Relaxed structures: I-42d AgGaTe2(101) on F-43m GaP(110)

3 cells of AgGaTe2(101) on 6 of GaP(110), with [1-3-1] along [1-1-4]; the film is strained by −0.7% and −2.3% in the plane and +1.5% along its normal. The learned potential PET-MAD placed the film on the substrate, for up to three pairs of terminations. DFT then relaxed up to 6 Å on each side of the interface, with the rest of the substrate held and the rest of the film rigid, and the same atoms of each slab alone.

The interface (24 Ag, 84 Ga, 60 P and 48 Te atoms), relaxed in r2SCAN+rVV10:
216
Lattice="3.8427 10.8689 0 -11.5282 0 0 0 0 53.76" pbc="T T F"
P -7.692 1.202 6.553
P -3.849 1.202 6.553
P -0.006 1.202 6.553
P -7.692 6.637 6.553
P -3.849 6.637 6.553
P -0.006 6.637 6.553
Ga -9.613 2.338 7.154
Ga -5.77 2.338 7.154
Ga -1.927 2.338 7.154
Ga -5.77 7.773 7.154
Ga -1.927 7.773 7.154
Ga 1.915 7.773 7.154
Ga -7.686 0.001 8.603
Ga -3.843 0.001 8.603
Ga 0 0.001 8.603
Ga -7.686 5.435 8.603
Ga -3.843 5.435 8.603
Ga -0.001 5.435 8.603
P -9.609 4.078 8.689
P -5.766 4.078 8.689
P -1.923 4.078 8.689
P -5.766 9.512 8.689
P -1.923 9.512 8.689
P 1.919 9.512 8.689
P -7.686 1.336 10.58
P -3.843 1.336 10.58
P -0.001 1.336 10.58
Ga -9.606 2.704 10.617
Ga -5.763 2.704 10.617
Ga -1.92 2.704 10.617
P -7.686 6.77 10.58
P -3.843 6.77 10.58
P -0.001 6.77 10.58
Ga -5.763 8.138 10.617
Ga -1.92 8.138 10.617
Ga 1.922 8.138 10.617
Ga -7.685 0 12.516
Ga -3.843 0 12.516
Ga 0 0 12.516
P -9.607 4.076 12.516
P -5.764 4.076 12.516
P -1.921 4.076 12.516
Ga -7.685 5.434 12.516
Ga -3.843 5.434 12.516
Ga 0 5.434 12.516
P -5.764 9.51 12.516
P -1.921 9.51 12.516
P 1.921 9.51 12.516
P -7.685 1.359 14.438
P -3.843 1.359 14.438
P 0 1.359 14.438
Ga -9.607 2.717 14.438
Ga -5.764 2.717 14.438
Ga -1.921 2.717 14.438
P -7.685 6.793 14.438
P -3.843 6.793 14.438
P 0 6.793 14.438
Ga -5.764 8.152 14.438
Ga -1.921 8.152 14.438
Ga 1.921 8.152 14.438
Ga -7.685 0 16.359
Ga -3.843 0 16.359
Ga 0 0 16.359
P -9.607 4.076 16.359
P -5.764 4.076 16.359
P -1.921 4.076 16.359
Ga -7.685 5.434 16.359
Ga -3.843 5.434 16.359
Ga 0 5.434 16.359
P -5.764 9.51 16.359
P -1.921 9.51 16.359
P 1.921 9.51 16.359
P -7.685 1.359 18.28
P -3.843 1.359 18.28
P 0 1.359 18.28
Ga -9.607 2.717 18.28
Ga -5.764 2.717 18.28
Ga -1.921 2.717 18.28
P -7.685 6.793 18.28
P -3.843 6.793 18.28
P 0 6.793 18.28
Ga -5.764 8.152 18.28
Ga -1.921 8.152 18.28
Ga 1.921 8.152 18.28
P -5.777 4.115 20.132
Ga -0.008 0.003 20.218
P -9.62 4.054 20.227
P -1.906 4.084 20.201
Ga -7.722 5.444 20.204
Ga -3.831 5.437 20.203
Ga 0.017 5.449 20.229
P -5.787 9.486 20.207
P -1.918 9.5 20.211
P 1.933 9.489 20.232
Ga -3.862 10.838 20.176
Ga 0.016 10.843 20.19
Ga -5.78 2.685 21.957
P -7.704 1.334 22.073
P -3.839 1.365 22.081
Ga -1.937 2.75 22.14
P -7.728 6.752 22.15
P -3.812 6.799 22.105
Ga -5.777 8.099 22.131
P -0.023 1.357 22.194
Ga -9.62 2.697 22.169
P 0.028 6.822 22.155
Ga -1.887 8.203 22.2
Ga 1.914 8.222 22.256
Ga -3.816 10.624 23.826
P -5.749 3.925 23.89
Ga -7.681 10.55 23.875
P -1.947 4.266 24.021
Ga -7.677 5.274 24.024
Ga -3.997 5.505 24.047
Ga -4.024 0.04 24.055
Ga 0.039 5.553 24.135
P -5.739 9.332 24.097
P -9.679 4.014 24.171
P -1.923 9.348 24.212
P 1.803 9.543 24.241
Ga -5.013 2.131 25.34
Te -1.383 2.608 25.777
Te -7.387 7.107 25.92
Te -7.502 1.264 25.969
Ga -10.002 2.642 26.135
Ga -4.778 6.387 26.194
Te 0.006 7.175 26.351
Te -10.801 0.181 27.07
Te -5.046 3.905 27.4
Ga 2.193 6.455 27.595
Ga -4.517 10.376 27.778
Te -3.325 0.138 27.976
Ga -2.857 2.661 28.059
Te -4.042 7.837 28.24
Te -9.453 3.964 28.322
Ag -1.454 6.862 28.764
Ag -7.015 3.14 29.2
Ag 2.859 10.503 29.284
Te -8.451 7.772 29.746
Te -7.098 0.509 29.872
Te -1.922 4.283 29.874
Ag -5.763 7.159 30.367
Ag -0.511 10.736 30.454
Ag 0.579 3.479 30.564
Te -11.068 0.874 31.327
Te -5.944 4.497 31.327
Te -0.82 8.12 31.327
Ga -8.622 0.185 31.923
Ga -3.498 3.808 31.923
Ga 1.626 7.431 31.923
Te -3.542 1.299 32.641
Te 1.582 4.922 32.641
Te -4.823 8.545 32.641
Ga -1.162 0.499 33.359
Ga -7.567 4.122 33.359
Ga -2.443 7.745 33.359
Te -7.722 1.584 33.954
Te -2.598 5.207 33.954
Te 2.526 8.83 33.954
Ag -5.209 0.827 34.78
Ag -0.085 4.45 34.78
Ag -6.489 8.073 34.78
Te -0.331 1.801 35.484
Te -6.735 5.424 35.484
Te -1.611 9.047 35.484
Ag -9.276 1.155 36.188
Ag -4.152 4.779 36.188
Ag 0.972 8.401 36.188
Te -4.29 2.158 37.011
Te 0.834 5.781 37.011
Te -5.571 9.404 37.011
Ga -1.844 1.469 37.606
Ga -8.248 5.092 37.606
Ga -3.125 8.715 37.606
Te -8.292 2.583 38.325
Te -3.169 6.205 38.325
Te 1.955 9.829 38.325
Ga -5.912 1.783 39.043
Ga -0.789 5.406 39.043
Ga -7.193 9.029 39.043
Te -0.944 2.868 39.637
Te -7.349 6.491 39.637
Te -2.225 10.114 39.637
Ag -9.959 2.111 40.463
Ag -4.835 5.734 40.463
Ag 0.288 9.357 40.463
Te -5.081 3.085 41.168
Te 0.043 6.708 41.168
Te -6.362 10.331 41.168
Ag -2.498 2.439 41.872
Ag -8.903 6.062 41.872
Ag -3.779 9.685 41.872
Te -9.023 3.432 42.716
Te -3.899 7.055 42.716
Te 1.225 10.678 42.716
Ga -6.582 2.727 43.293
Ga -1.458 6.35 43.293
Ga -7.863 9.973 43.293
Te -6.574 0.188 44.007
Te -1.45 3.811 44.007
Te -7.855 7.434 44.007
Ga 0.952 3.079 44.825
Ga -5.453 6.702 44.825
Ga -0.329 10.324 44.825
Te -10.579 0.455 45.252
Te -5.455 4.078 45.252
Te -0.332 7.701 45.252
Ag -3.096 2.624 45.823
Ag 2.028 6.247 45.823
Ag -4.377 9.87 45.823
Ag -1.349 0.409 46.512
Ag -7.754 4.032 46.512
Ag -2.63 7.655 46.512
Te -3.862 0.424 47.222
Te 1.261 4.047 47.222
Te -5.143 7.67 47.222

The strained slab of I-42d AgGaTe2(101) alone (24 Ag, 24 Ga and 48 Te atoms), relaxed in r2SCAN+rVV10:
96
Lattice="3.8427 10.8689 0 -11.5282 0 0 0 0 34.56" pbc="T T F"
Te -1.242 3.355 6.539
Te -7.646 6.978 6.538
Te -2.522 10.603 6.537
Te -5.296 3.529 7.484
Te -0.172 7.153 7.485
Te -6.576 10.775 7.484
Ga 0.778 2.432 7.753
Ga -5.626 6.054 7.753
Ga -0.504 9.678 7.753
Ga -2.945 2.889 8.437
Ga 2.178 6.512 8.437
Ga -4.225 10.136 8.436
Te -2.889 0.339 9.188
Te -9.293 3.962 9.188
Te -4.17 7.585 9.188
Ag -6.692 3.14 9.818
Ag -1.569 6.763 9.818
Ag 3.556 10.385 9.818
Te -7.196 0.519 10.588
Te -2.072 4.142 10.588
Te -8.477 7.765 10.588
Ag 0.518 3.477 11.291
Ag -5.887 7.1 11.292
Ag -0.763 10.723 11.292
Te -11.092 0.836 12.134
Te -5.969 4.459 12.134
Te -0.845 8.082 12.134
Ga -8.646 0.147 12.731
Ga -3.523 3.771 12.731
Ga 1.601 7.393 12.731
Te -3.566 1.261 13.449
Te 1.557 4.884 13.449
Te -4.847 8.507 13.449
Ga -1.187 0.462 14.167
Ga -7.591 4.085 14.167
Ga -2.468 7.707 14.167
Te -7.747 1.546 14.761
Te -2.623 5.169 14.761
Te 2.501 8.792 14.761
Ag -5.233 0.789 15.587
Ag -0.11 4.412 15.587
Ag -6.514 8.035 15.587
Te -0.355 1.763 16.292
Te -6.76 5.386 16.292
Te -1.636 9.009 16.292
Ag -9.3 1.118 16.996
Ag -4.177 4.741 16.996
Ag 0.947 8.364 16.996
Te -4.315 2.12 17.818
Te 0.809 5.743 17.818
Te -5.596 9.366 17.818
Ga -1.869 1.431 18.414
Ga -8.273 5.054 18.414
Ga -3.15 8.677 18.414
Te -8.317 2.545 19.132
Te -3.193 6.168 19.132
Te 1.93 9.791 19.132
Ga -5.937 1.745 19.851
Ga -0.814 5.368 19.851
Ga -7.218 8.991 19.851
Te -0.969 2.83 20.445
Te -7.373 6.453 20.445
Te -2.25 10.076 20.445
Ag -9.984 2.073 21.271
Ag -4.86 5.696 21.271
Ag 0.264 9.319 21.271
Te -5.106 3.047 21.975
Te 0.018 6.67 21.975
Te -6.387 10.293 21.975
Ag -2.523 2.401 22.68
Ag -8.927 6.024 22.68
Ag -3.804 9.647 22.68
Te -9.047 3.394 23.524
Te -3.924 7.017 23.524
Te 1.2 10.64 23.524
Ga -6.606 2.689 24.101
Ga -1.483 6.312 24.101
Ga -7.887 9.935 24.101
Te -6.598 0.15 24.815
Te -1.475 3.773 24.815
Te -7.879 7.396 24.815
Ga 0.927 3.041 25.633
Ga -5.478 6.664 25.633
Ga -0.354 10.287 25.633
Te -10.604 0.417 26.059
Te -5.48 4.04 26.059
Te -0.356 7.663 26.059
Ag -3.12 2.587 26.631
Ag 2.003 6.21 26.631
Ag -4.401 9.832 26.631
Ag -1.374 0.371 27.32
Ag -7.778 3.994 27.32
Ag -2.655 7.617 27.32
Te -3.887 0.386 28.03
Te 1.237 4.009 28.03
Te -5.168 7.632 28.03

The interface (24 Ag, 84 Ga, 60 P and 48 Te atoms), relaxed in r2SCAN+rVV10:
216
Lattice="3.8427 10.8689 0 -11.5282 0 0 0 0 56" pbc="T T F"
P -7.692 1.202 7.579
P -3.849 1.202 7.579
P -0.006 1.202 7.579
P -7.692 6.637 7.579
P -3.849 6.637 7.579
P -0.006 6.637 7.579
Ga -9.613 2.338 8.179
Ga -5.77 2.338 8.179
Ga -1.927 2.338 8.179
Ga -5.77 7.773 8.179
Ga -1.927 7.773 8.179
Ga 1.915 7.773 8.179
Ga -7.686 0.001 9.628
Ga -3.843 0.001 9.628
Ga 0 0.001 9.628
Ga -7.686 5.435 9.628
Ga -3.843 5.435 9.628
Ga -0.001 5.435 9.628
P -9.609 4.078 9.714
P -5.766 4.078 9.714
P -1.923 4.078 9.714
P -5.766 9.512 9.714
P -1.923 9.512 9.714
P 1.919 9.512 9.714
P -7.686 1.336 11.605
P -3.843 1.336 11.605
P -0.001 1.336 11.605
Ga -9.606 2.704 11.643
Ga -5.763 2.704 11.643
Ga -1.92 2.704 11.643
P -7.686 6.77 11.605
P -3.843 6.77 11.605
P -0.001 6.77 11.605
Ga -5.763 8.138 11.643
Ga -1.92 8.138 11.643
Ga 1.922 8.138 11.643
Ga -7.685 0 13.541
Ga -3.843 0 13.541
Ga 0 0 13.541
P -9.607 4.076 13.541
P -5.764 4.076 13.541
P -1.921 4.076 13.541
Ga -7.685 5.434 13.541
Ga -3.843 5.434 13.541
Ga 0 5.434 13.541
P -5.764 9.51 13.541
P -1.921 9.51 13.541
P 1.921 9.51 13.541
P -7.685 1.359 15.463
P -3.843 1.359 15.463
P 0 1.359 15.463
Ga -9.607 2.717 15.463
Ga -5.764 2.717 15.463
Ga -1.921 2.717 15.463
P -7.685 6.793 15.463
P -3.843 6.793 15.463
P 0 6.793 15.463
Ga -5.764 8.152 15.463
Ga -1.921 8.152 15.463
Ga 1.921 8.152 15.463
Ga -7.685 0 17.384
Ga -3.843 0 17.384
Ga 0 0 17.384
P -9.607 4.076 17.384
P -5.764 4.076 17.384
P -1.921 4.076 17.384
Ga -7.685 5.434 17.384
Ga -3.843 5.434 17.384
Ga 0 5.434 17.384
P -5.764 9.51 17.384
P -1.921 9.51 17.384
P 1.921 9.51 17.384
P -7.685 1.359 19.305
P -3.843 1.359 19.305
P 0 1.359 19.305
Ga -9.607 2.717 19.305
Ga -5.764 2.717 19.305
Ga -1.921 2.717 19.305
P -7.685 6.793 19.305
P -3.843 6.793 19.305
P 0 6.793 19.305
Ga -5.764 8.152 19.305
Ga -1.921 8.152 19.305
Ga 1.921 8.152 19.305
Ga -3.861 0.015 21.25
Ga 0 0.004 21.208
P -9.605 4.069 21.249
P -5.751 4.057 21.248
P -1.937 4.069 21.234
Ga -7.677 5.417 21.21
Ga -3.852 5.421 21.195
Ga -0.002 5.433 21.244
P -5.757 9.517 21.218
P 1.908 9.526 21.221
Ga -3.819 10.855 21.198
P -1.913 9.477 21.256
P -7.613 1.446 23.072
P -0.014 1.467 23.089
P -3.86 6.784 23.131
P -7.71 6.853 23.084
Ga -5.764 8.146 23.137
P -3.859 1.292 23.241
Ga -9.55 2.747 23.223
Ga -1.989 2.719 23.178
P 0.018 6.758 23.198
Ga -1.914 8.088 23.192
Ga 1.885 8.189 23.157
Ga -5.703 2.79 23.267
Ga -3.809 10.618 24.575
Ga 3.754 10.616 24.574
Ga -3.902 5.119 24.743
Ga -7.683 5.322 24.814
Ga 0.04 5.247 25.027
P -5.787 9.586 24.991
P -1.921 3.994 25.138
Ga -0.04 10.615 25.086
P -9.539 3.96 25.233
P -2.004 9.323 25.193
P 1.964 9.337 25.22
P -5.83 4.012 25.305
Ag -8.539 7.343 26.68
Te -4.325 1.267 27.25
Ag -2.456 3.247 27.398
Te 0.316 6.361 27.381
Te -5.832 7.258 27.425
Ag -1.984 8.162 27.361
Ag -4.734 9.792 27.373
Ag -8.377 4.213 27.543
Ag -2.049 0.724 28.627
Te -8.199 1.338 28.628
Te -3.143 5.45 28.905
Te 2.234 8.949 29.083
Ga -5.737 0.715 29.403
Ga -0.633 4.835 29.385
Ga -7.017 7.778 29.67
Te -1.985 9.055 30.022
Te -7.263 5.16 30.066
Te -0.504 2.257 30.162
Ga -9.755 1.06 30.777
Ga -4.766 4.661 30.829
Ga 0.413 8.385 30.853
Te -4.812 2.107 31.423
Te 0.341 5.897 31.543
Te -6.058 9.391 31.508
Ag -2.3 1.343 32.282
Ag -8.705 4.966 32.282
Ag -3.581 8.589 32.282
Te -8.951 2.317 32.987
Te -3.827 5.94 32.987
Te 1.297 9.563 32.987
Ag -6.368 1.672 33.691
Ag -1.244 5.295 33.691
Ag -7.648 8.918 33.691
Te -1.382 2.674 34.513
Te -7.786 6.297 34.513
Te -2.663 9.92 34.513
Ga -10.464 1.985 35.109
Ga -5.34 5.608 35.109
Ga -0.217 9.231 35.109
Te -5.384 3.099 35.827
Te -0.261 6.722 35.827
Te -6.665 10.345 35.827
Ga -3.004 2.299 36.545
Ga -9.409 5.922 36.545
Ga -4.285 9.545 36.545
Te -9.564 3.384 37.14
Te -4.441 7.007 37.14
Te 0.683 10.63 37.14
Ag -7.051 2.627 37.966
Ag -1.927 6.25 37.966
Ag 3.196 9.873 37.966
Te -2.173 3.601 38.67
Te -8.578 7.224 38.67
Te -3.454 10.847 38.67
Ag 0.41 2.955 39.374
Ag -5.994 6.578 39.374
Ag -0.871 10.201 39.374
Te -11.256 0.335 40.196
Te -6.132 3.958 40.196
Te -1.009 7.581 40.196
Ga -3.686 3.269 40.793
Ga 1.437 6.892 40.793
Ga -4.967 10.515 40.793
Te -3.73 0.759 41.511
Te 1.393 4.383 41.511
Te -5.011 8.005 41.511
Ga -7.755 3.583 42.229
Ga -2.631 7.206 42.229
Ga 2.492 10.829 42.229
Te -7.91 1.045 42.823
Te -2.787 4.668 42.823
Te 2.337 8.291 42.823
Ag -5.408 0.216 43.655
Ag -0.284 3.839 43.655
Ag -6.689 7.462 43.655
Te -0.505 1.185 44.377
Te -6.91 4.808 44.377
Te -1.786 8.431 44.377
Ag -9.393 0.766 45.14
Ag -4.269 4.389 45.14
Ag 0.854 8.012 45.14
Te -4.351 1.666 45.764
Te 0.773 5.288 45.764
Te -5.632 8.911 45.764
Ga -1.974 0.767 46.539
Ga -8.379 4.39 46.539
Ga -3.255 8.013 46.539
Ga -6.291 0.823 47.218
Ga -1.167 4.446 47.218
Ga -7.572 8.069 47.218
Te -8.578 1.962 47.498
Te -3.455 5.585 47.498
Te 1.669 9.208 47.498
Te -0.943 2.223 48.431
Te -7.347 5.846 48.431
Te -2.223 9.469 48.431

The strained slab of I-42d AgGaTe2(101) alone (24 Ag, 24 Ga and 48 Te atoms), relaxed in r2SCAN+rVV10:
96
Lattice="3.8427 10.8689 0 -11.5282 0 0 0 0 34.56" pbc="T T F"
Te -4.624 0.787 6.548
Te 0.5 4.41 6.548
Te -5.904 8.033 6.548
Ag -3.773 3.158 7.222
Ag 1.35 6.781 7.222
Ag -5.054 10.404 7.222
Ag -2.281 0.763 7.932
Ag -8.686 4.386 7.932
Ag -3.562 8.009 7.932
Te -8.12 1.676 8.505
Te -2.996 5.299 8.505
Te 2.127 8.922 8.505
Ga -5.637 0.832 8.932
Ga -0.514 4.455 8.932
Ga -6.918 8.078 8.932
Te -0.635 1.946 9.748
Te -7.04 5.569 9.748
Te -1.916 9.192 9.748
Ga -9.78 1.087 10.46
Ga -4.656 4.71 10.46
Ga 0.467 8.333 10.46
Te -4.794 2.175 11.039
Te 0.33 5.798 11.039
Te -6.075 9.421 11.039
Ag -2.28 1.403 11.882
Ag -8.684 5.026 11.882
Ag -3.56 8.649 11.882
Te -8.93 2.377 12.586
Te -3.806 6 12.586
Te 1.317 9.623 12.586
Ag -6.347 1.732 13.29
Ag -1.223 5.354 13.29
Ag -7.628 8.977 13.29
Te -1.361 2.734 14.112
Te -7.765 6.357 14.112
Te -2.642 9.98 14.112
Ga -10.443 2.045 14.708
Ga -5.319 5.668 14.708
Ga -0.196 9.291 14.708
Te -5.363 3.159 15.427
Te -0.24 6.782 15.427
Te -6.644 10.404 15.427
Ga -2.983 2.359 16.145
Ga -9.388 5.982 16.145
Ga -4.264 9.605 16.145
Te -9.543 3.444 16.739
Te -4.42 7.067 16.739
Te 0.704 10.69 16.739
Ag -7.03 2.687 17.565
Ag -1.906 6.31 17.565
Ag 3.217 9.932 17.565
Te -7.276 0.038 18.27
Te -2.152 3.661 18.27
Te -8.557 7.284 18.27
Ag 0.431 3.015 18.974
Ag -5.974 6.638 18.974
Ag -0.85 10.261 18.974
Te -11.235 0.395 19.796
Te -6.111 4.018 19.796
Te -0.988 7.641 19.796
Ga -3.666 3.329 20.392
Ga 1.458 6.952 20.392
Ga -4.946 10.575 20.392
Te -3.709 0.819 21.11
Te 1.414 4.442 21.11
Te -4.99 8.065 21.11
Ga -1.329 0.02 21.828
Ga -7.734 3.643 21.828
Ga -2.61 7.266 21.828
Te -7.889 1.105 22.423
Te -2.766 4.728 22.423
Te 2.358 8.351 22.423
Ag -5.387 0.276 23.254
Ag -0.263 3.899 23.254
Ag -6.668 7.522 23.254
Te -0.485 1.245 23.977
Te -6.889 4.868 23.977
Te -1.766 8.491 23.977
Ag -9.372 0.826 24.739
Ag -4.249 4.449 24.739
Ag 0.875 8.072 24.739
Te -4.33 1.725 25.364
Te 0.794 5.348 25.364
Te -5.611 8.971 25.364
Ga -1.953 0.827 26.139
Ga -8.358 4.45 26.139
Ga -3.234 8.073 26.139
Ga -6.27 0.883 26.818
Ga -1.146 4.506 26.818
Ga -7.551 8.129 26.818
Te -8.557 2.022 27.098
Te -3.434 5.645 27.098
Te 1.69 9.268 27.098
Te -0.922 2.283 28.03
Te -7.326 5.906 28.03
Te -2.203 9.529 28.03
